Relaxed crystal structures

Ni2MoO5 (P-1), relaxed in r2SCAN+U:
{"group": "P-1", "cell": {"a": 4.972, "b": 5.233, "c": 7.887, "alpha": 74.28, "beta": 71.66, "gamma": 89.53}, "sites": [["Ni", "1a", 0, 0, 0], ["Ni", "1e", 0.5, 0.5, 0], ["Ni", "2i", 0.1043, 0.6733, 0.7601], ["Mo", "2i", 0.362, 0.8108, 0.2685], ["O", "2i", 0.1409, 0.7554, 0.4954], ["O", "2i", 0.1443, 0.6659, 0.1271], ["O", "2i", 0.2517, 0.1387, 0.1236], ["O", "2i", 0.3191, 0.0075, 0.7518], ["O", "2i", 0.4587, 0.4924, 0.7516]]}

Ni2MoO5 (P-1), relaxed in r2SCAN+U:
{"group": "P-1", "cell": {"a": 7.686, "b": 8.628, "c": 6.024, "alpha": 89.92, "beta": 101.07, "gamma": 106.22}, "sites": [["Ni", "2i", 0.3035, 0.6986, 0.4541], ["Ni", "2i", 0.2735, 0.6916, 0.9453], ["Ni", "2i", 0.0823, 0.3972, 0.6419], ["Ni", "2i", 0.104, 0.9047, 0.156], ["Mo", "2i", 0.2998, 0.0639, 0.7046], ["Mo", "2i", 0.2906, 0.3334, 0.1937], ["O", "2i", 0.1094, 0.1456, 0.1351], ["O", "2i", 0.1157, 0.6835, 0.1742], ["O", "2i", 0.284, 0.4527, 0.956], ["O", "2i", 0.2915, 0.9399, 0.9401], ["O", "2i", 0.1101, 0.1473, 0.6627], ["O", "2i", 0.1154, 0.6334, 0.642], ["O", "2i", 0.2863, 0.4451, 0.4369], ["O", "2i", 0.2958, 0.9506, 0.4578], ["O", "2i", 0.4999, 0.2774, 0.2453], ["O", "2i", 0.5029, 0.2302, 0.7552]]}

Ni2MoO5 (P-1), relaxed in r2SCAN+U:
{"group": "P-1", "cell": {"a": 5.719, "b": 5.073, "c": 7.03, "alpha": 90.79, "beta": 106.6, "gamma": 117.55}, "sites": [["Ni", "1a", 0, 0, 0], ["Ni", "1b", 0, 0, 0.5], ["Ni", "2i", 0.7577, 0.3717, 0.2892], ["Mo", "2i", 0.2834, 0.6352, 0.2246], ["O", "2i", 0.0179, 0.2188, 0.2527], ["O", "2i", 0.1638, 0.7375, 0.4299], ["O", "2i", 0.8176, 0.5594, 0.0393], ["O", "2i", 0.3914, 0.3459, 0.6548], ["O", "2i", 0.3747, 0.0033, 0.1555]]}

Ni2MoO5 (P-1), relaxed in r2SCAN+U:
{"group": "P-1", "cell": {"a": 5.122, "b": 5.178, "c": 7.609, "alpha": 101.62, "beta": 104.37, "gamma": 105.7}, "sites": [["Ni", "2i", 0.5551, 0.7869, 0.0993], ["Ni", "2i", 0.2029, 0.5703, 0.7008], ["Mo", "2i", 0.8129, 0.8802, 0.7607], ["O", "2i", 0.1745, 0.8645, 0.9445], ["O", "2i", 0.4784, 0.9417, 0.684], ["O", "2i", 0.8309, 0.6348, 0.567], ["O", "2i", 0.5917, 0.5875, 0.8564], ["O", "2i", 0.039, 0.209, 0.7529]]}

Ni2MoO5 (Ama2), relaxed in r2SCAN+U:
{"group": "Ama2", "cell": {"a": 9.799, "b": 9.722, "c": 3.897}, "sites": [["Mo", "4b", 0.25, 0.1869, 0.05], ["Ni", "8c", 0.5588, 0.144, 0.0115], ["O", "4b", 0.25, 0.7287, 1.0183], ["O", "8c", 0.1248, 0.0484, 0.0159], ["O", "8c", 0.0897, 0.3097, 0.0092]]}

Ni2MoO5 (Cc), relaxed in r2SCAN+U:
{"group": "Cc", "cell": {"a": 9.943, "b": 5.104, "c": 7.263, "beta": 110.57}, "sites": [["Ni", "4a", 0, -0.0151, 0], ["Ni", "4a", 0.8736, 0.4974, 0.2885], ["Mo", "4a", 0.1311, 0.4792, 0.1933], ["O", "4a", 0.0144, 0.2157, 0.2539], ["O", "4a", 0.1019, 0.6657, 0.4508], ["O", "4a", 0.9273, 0.6474, 0.0662], ["O", "4a", 0.3051, 0.3574, 0.3417], ["O", "4a", 0.1891, 0.8097, 0.1612]]}

Ni2MoO5 (P-1), relaxed in r2SCAN+U:
{"group": "P-1", "cell": {"a": 23.392, "b": 5.786, "c": 4.951, "alpha": 91.43, "beta": 92.12, "gamma": 89.48}, "sites": [["Ni", "2i", 0.001, 0.6573, 0.256], ["Ni", "2i", 0.1953, 0.6157, 0.2957], ["Ni", "2i", 0.193, 0.3062, 0.7797], ["Ni", "2i", 0.3978, 0.5178, 0.3159], ["Ni", "2i", 0.396, 0.2526, 0.8047], ["Ni", "2i", 0.4019, -0.0018, 0.3146], ["Ni", "1d", 0.5, 0, 0], ["Ni", "1e", 0.5, 0.5, 0], ["Ni", "2i", 0.5017, 0.2523, 0.4881], ["Mo", "2i", 0.0918, 0.164, 0.2647], ["Mo", "2i", 0.1023, 0.7966, 0.7716], ["Mo", "2i", 0.281, 0.1087, 0.2922], ["Mo", "2i", 0.302, 0.7392, 0.8027], ["O", "2i", 0.0466, 0.3693, 0.101], ["O", "2i", 0.0472, 0.6189, 0.6089], ["O", "2i", 0.0552, 0.879, 0.0828], ["O", "2i", 0.053, 0.1001, 0.5677], ["O", "2i", 0.1415, 0.8603, 0.4696], ["O", "2i", 0.139, 0.0822, 0.9544], ["O", "2i", 0.147, 0.3414, 0.4279], ["O", "2i", 0.1475, 0.5923, 0.9364], ["O", "2i", 0.2401, 0.3279, 0.1335], ["O", "2i", 0.2426, 0.5746, 0.6453], ["O", "2i", 0.2502, 0.8306, 0.1204], ["O", "2i", 0.2477, 0.0585, 0.6055], ["O", "2i", 0.34, 0.7921, 0.4996], ["O", "2i", 0.3366, 0.0173, 0.9937], ["O", "2i", 0.3443, 0.2583, 0.4408], ["O", "2i", 0.3438, 0.5278, 0.9598], ["O", "2i", 0.4447, 0.2558, 0.1456], ["O", "2i", 0.4495, 0.7493, 0.1702], ["O", "2i", 0.4493, 0.017, 0.6532], ["O", "2i", 0.4472, 0.489, 0.6488]]}

Ni2MoO5 (P-1), relaxed in r2SCAN+U:
{"group": "P-1", "cell": {"a": 6.581, "b": 4.98, "c": 5.677, "alpha": 93.31, "beta": 103.35, "gamma": 67.77}, "sites": [["Ni", "2i", 0.1891, 0.4035, 0.7128], ["Ni", "2i", 0.5795, 0.2139, 0.1319], ["Mo", "2i", 0.2031, 0.884, 0.2592], ["O", "2i", 0.9072, 0.8916, 0.1398], ["O", "2i", 0.1075, 0.2521, 0.3687], ["O", "2i", 0.2932, 0.6808, 0.5331], ["O", "2i", 0.71, 0.4422, 0.9644], ["O", "2i", 0.5165, 0.0943, 0.7767]]}

Mg2MoO5 (P-1), relaxed in r2SCAN+U:
{"group": "P-1", "cell": {"a": 6.597, "b": 5.077, "c": 5.66, "alpha": 93.55, "beta": 102.34, "gamma": 67.52}, "sites": [["Mg", "2i", 0.1842, 0.401, 0.7157], ["Mg", "2i", 0.564, 0.2235, 0.1441], ["Mo", "2i", 0.2018, 0.8842, 0.2542], ["O", "2i", 0.907, 0.8973, 0.1431], ["O", "2i", 0.11, 0.2472, 0.3668], ["O", "2i", 0.2898, 0.6825, 0.5261], ["O", "2i", 0.7125, 0.4304, 0.9696], ["O", "2i", 0.5186, 0.0967, 0.7833]]}

Mg2MoO5 (P-1), relaxed in r2SCAN+U:
{"group": "P-1", "cell": {"a": 5.745, "b": 5.118, "c": 7.041, "alpha": 90.97, "beta": 106.66, "gamma": 116.93}, "sites": [["Mg", "1a", 0, 0, 0], ["Mg", "1b", 0, 0, 0.5], ["Mg", "2i", 0.738, 0.3546, 0.2802], ["Mo", "2i", 0.2747, 0.6274, 0.2264], ["O", "2i", 0.021, 0.2227, 0.253], ["O", "2i", 0.1636, 0.7358, 0.4297], ["O", "2i", 0.8206, 0.561, 0.0397], ["O", "2i", 0.3971, 0.3491, 0.6578], ["O", "2i", 0.3668, -0.0087, 0.1535]]}

Ni2MoO5 (P1), relaxed in r2SCAN+U:
{"group": "P1", "cell": {"a": 5, "b": 5.675, "c": 12.369, "alpha": 76.93, "beta": 89.08, "gamma": 89.89}, "sites": [["Ni", "1a", 0, 0, 0], ["Ni", "1a", 0.0006, 0.9364, 0.2909], ["Ni", "1a", 0.0115, 0.4153, 0.8051], ["Ni", "1a", 0.4985, 0.8562, 0.1108], ["Ni", "1a", 0.5116, 0.254, 0.9157], ["Ni", "1a", 0.5211, 0.4107, 0.3], ["Ni", "1a", 0.5237, 0.3324, 0.6277], ["Ni", "1a", 0.992, 0.8541, 0.6214], ["Mo", "1a", 0.021, 0.3892, 0.1076], ["Mo", "1a", 0.0302, 0.4525, 0.511], ["Mo", "1a", 0.4984, 0.8692, 0.8102], ["Mo", "1a", 0.5079, 0.8089, 0.4093], ["O", "1a", 0.1646, 0.0239, 0.1457], ["O", "1a", 0.165, 0.3586, 0.9643], ["O", "1a", 0.1755, 0.1715, 0.5609], ["O", "1a", 0.1925, 0.7645, 0.7616], ["O", "1a", 0.1959, 0.6094, 0.3641], ["O", "1a", 0.3156, 0.6773, 0.5472], ["O", "1a", 0.3197, 0.5049, 0.1564], ["O", "1a", 0.3459, 0.0863, 0.3607], ["O", "1a", 0.35, 0.2519, 0.7753], ["O", "1a", 0.3626, 0.8977, 0.9515], ["O", "1a", 0.6427, 0.7659, 0.273], ["O", "1a", 0.6628, 0.9946, 0.6728], ["O", "1a", 0.6725, 0.422, 0.4584], ["O", "1a", 0.6803, 0.5966, 0.8508], ["O", "1a", 0.6912, 0.1794, 0.0524], ["O", "1a", 0.7958, 0.1028, 0.8591], ["O", "1a", 0.8284, 0.8716, 0.4617], ["O", "1a", 0.8383, 0.6642, 0.0665], ["O", "1a", 0.8481, 0.2712, 0.2444], ["O", "1a", 0.8596, 0.5087, 0.6456]]}

Ni2MoO5 (P-1), relaxed in r2SCAN+U:
{"group": "P-1", "cell": {"a": 7.755, "b": 5.117, "c": 5.494, "alpha": 62.96, "beta": 98.71, "gamma": 71.99}, "sites": [["Ni", "2i", 0.3896, 0.3009, -0.0047], ["Ni", "2i", 0.8998, 0.7901, 0.5431], ["Mo", "2i", 0.2304, 0.8224, 0.0863], ["O", "2i", 0.0517, 0.7057, 0.2469], ["O", "2i", 0.2511, 0.0643, 0.24], ["O", "2i", 0.4546, 0.4764, 0.2542], ["O", "2i", 0.8541, 0.2543, 0.2235], ["O", "2i", 0.6737, 0.9134, 0.208]]}

Ni2MoO5 (P-1), relaxed in r2SCAN+U:
{"group": "P-1", "cell": {"a": 5.125, "b": 5.128, "c": 7.582, "alpha": 106.1, "beta": 108.91, "gamma": 96.13}, "sites": [["Ni", "1c", 0, 0.5, 0], ["Ni", "1b", 0, 0, 0.5], ["Ni", "2i", 0.2063, 0.5751, 0.7094], ["Mo", "2i", 0.74, 0.9083, 0.7788], ["O", "2i", 0.1682, 0.839, 0.9579], ["O", "2i", 0.3943, 0.9331, 0.654], ["O", "2i", 0.8412, 0.6809, 0.5691], ["O", "2i", 0.6322, 0.606, 0.8417], ["O", "2i", -0.0246, 0.2169, 0.7517]]}
